Relaxed structures from a DFT study of a free-standing (100) film of 10 cation layers cut from tetragonal (P42/nmc) HfO2; indexed on a 3.6 × 3.6 × 5.2 Å cell, bare

They can include metastable forms, forms that only their symmetry keeps from distorting, and reference structures, such as a clean host or a free molecule. Many lattices were held, and may come from another functional. Learned potentials proposed many of the starting structures, and made any amorphous part.

A film (20 Hf and 40 O atoms), relaxed in r2SCAN+rVV10:
60
Lattice="5.1571 0 0 0 7.1306 0 0 0 31.2" pbc="T T F"
O 3.117 1.751 6.989
O 1.009 5.268 7.35
O 3.416 5.361 7.592
Hf 2.26 0.064 7.716
O 0.85 1.792 7.733
Hf 2.232 3.476 7.724
Hf 4.887 5.323 8.952
O 3.604 3.333 9.243
O 3.592 0.221 9.27
O 1.011 6.952 9.398
Hf 5.121 1.771 9.501
O 1.032 3.71 9.452
O 1.459 1.75 10.986
O 4.114 5.318 10.956
Hf 2.56 3.584 11.173
Hf 2.57 7.1 11.163
O 3.984 1.802 11.296
O 1.613 5.358 11.436
Hf 5.149 5.339 12.846
O 1.063 3.472 12.865
O 3.648 3.694 12.945
O 3.649 7.002 12.904
O 1.08 0.075 12.955
Hf 5.144 1.771 12.976
O 1.509 5.314 14.632
O 4.081 1.741 14.683
Hf 2.587 3.581 14.717
O 4.108 5.393 14.743
Hf 2.566 7.106 14.704
O 1.524 1.814 14.785
O 1.049 7.099 16.417
O 3.65 0.044 16.519
Hf 0.008 1.808 16.497
O 3.623 3.521 16.458
Hf 5.143 5.333 16.484
O 1.065 3.6 16.569
Hf 2.587 0.013 18.226
O 1.494 1.708 18.246
O 4.081 1.913 18.298
O 4.082 5.22 18.255
O 1.51 5.442 18.337
Hf 2.58 3.575 18.355
O 0.959 3.556 19.765
O 3.745 7.112 19.906
Hf 0.002 1.814 20.039
Hf 0.012 5.331 20.028
O 1.113 0.034 20.215
O 3.615 3.598 20.245
Hf 2.608 0.014 21.7
O 1.539 5.205 21.749
O 1.56 1.963 21.804
O 4.136 1.564 21.93
O 4.125 5.582 21.958
Hf 2.841 3.592 22.249
Hf 0.311 1.721 23.485
Hf 0.339 5.44 23.477
O 1.719 7.122 23.468
O 4.312 3.554 23.608
O 1.562 3.648 23.851
O 4.61 0.035 24.211

A film (20 Hf and 40 O atoms), relaxed in r2SCAN+rVV10:
60
Lattice="5.1571 0 0 0 7.1306 0 0 0 30.7" pbc="T T F"
O 5.065 1.781 7.005
O 5.065 5.346 7.005
O 2.323 1.781 7.072
O 2.323 5.347 7.072
Hf 1.046 3.563 7.392
Hf 1.046 7.129 7.392
Hf 3.686 1.781 8.555
Hf 3.686 5.346 8.555
O 4.803 3.563 8.822
O 4.803 7.129 8.822
O 2.313 3.564 8.953
O 2.313 7.129 8.953
O 3.327 1.781 10.687
O 3.327 5.346 10.687
O 0.83 1.781 10.818
O 0.83 5.346 10.818
Hf 1.856 3.563 11.019
Hf 1.856 7.129 11.019
Hf 4.539 1.781 12.337
Hf 4.539 5.346 12.337
O 0.422 3.563 12.552
O 3.082 3.564 12.628
O 0.422 7.129 12.552
O 3.082 7.13 12.628
O 4.004 1.782 14.391
O 4.004 5.347 14.391
O 1.498 1.782 14.484
O 1.498 5.347 14.484
Hf 2.525 -0.001 14.671
Hf 2.525 3.565 14.671
Hf 0.056 1.782 16.029
Hf 0.056 5.347 16.029
O 1.084 0 16.218
O 1.084 3.565 16.218
O 3.735 0 16.309
O 3.735 3.565 16.309
O 2.158 1.784 18.149
O 4.655 1.782 18.072
O 2.158 5.349 18.149
O 4.655 5.348 18.072
Hf 3.197 0.001 18.363
Hf 3.197 3.566 18.363
Hf 0.723 1.784 19.681
Hf 0.723 5.349 19.681
O 1.749 0.001 19.882
O 1.749 3.566 19.882
O 4.408 0.001 20.013
O 4.408 3.566 20.013
O 0.264 1.783 21.747
O 0.264 5.348 21.747
O 2.931 1.784 21.878
O 2.932 5.349 21.878
Hf 4.048 0.001 22.145
Hf 4.048 3.566 22.145
Hf 1.531 1.783 23.308
Hf 1.531 5.349 23.308
O 0.254 0 23.628
O 0.254 3.566 23.628
O 2.669 0.001 23.695
O 2.669 3.566 23.695

A film (20 Hf and 40 O atoms), relaxed in r2SCAN+rVV10:
60
Lattice="5.1571 0 0 0 7.1306 0 0 0 30.7" pbc="T T F"
O 5.075 1.782 7.014
O 5.075 5.347 7.014
O 2.334 1.783 7.078
O 2.334 5.348 7.078
Hf 1.055 0 7.399
Hf 1.055 3.565 7.399
Hf 3.695 1.782 8.563
Hf 3.695 5.348 8.563
O 4.811 -0.001 8.83
O 4.811 3.565 8.83
O 2.322 0 8.959
O 2.322 3.565 8.959
O 3.334 1.782 10.693
O 3.334 5.347 10.693
O 0.836 1.782 10.824
O 0.836 5.347 10.824
Hf 1.861 -0.001 11.024
Hf 1.861 3.565 11.024
Hf 4.545 1.782 12.343
Hf 4.545 5.347 12.343
O 3.088 0 12.631
O 0.428 3.565 12.558
O 3.088 3.565 12.631
O 0.428 7.13 12.558
O 3.999 1.782 14.393
O 3.999 5.347 14.393
O 1.492 1.782 14.482
O 1.492 5.347 14.482
Hf 2.519 -0.001 14.669
Hf 2.519 3.565 14.669
Hf 0.049 1.782 16.03
Hf 0.049 5.347 16.03
O 1.076 3.565 16.217
O 1.076 7.13 16.217
O 3.727 0 16.307
O 3.727 3.565 16.307
O 2.14 1.782 18.142
O 4.638 1.782 18.068
O 2.14 5.347 18.142
O 4.638 5.347 18.068
Hf 3.18 -0.001 18.356
Hf 3.18 3.565 18.356
Hf 0.707 1.782 19.676
Hf 0.707 5.347 19.676
O 1.732 -0.001 19.876
O 1.732 3.565 19.876
O 4.391 0 20.006
O 4.391 3.565 20.006
O 0.246 1.782 21.741
O 0.246 5.347 21.741
O 2.913 1.782 21.87
O 2.913 5.348 21.87
Hf 4.031 -0.001 22.137
Hf 4.031 3.565 22.137
Hf 1.513 1.782 23.301
Hf 1.513 5.348 23.301
O 0.236 -0.001 23.621
O 0.236 3.565 23.621
O 2.651 0 23.686
O 2.651 3.565 23.686
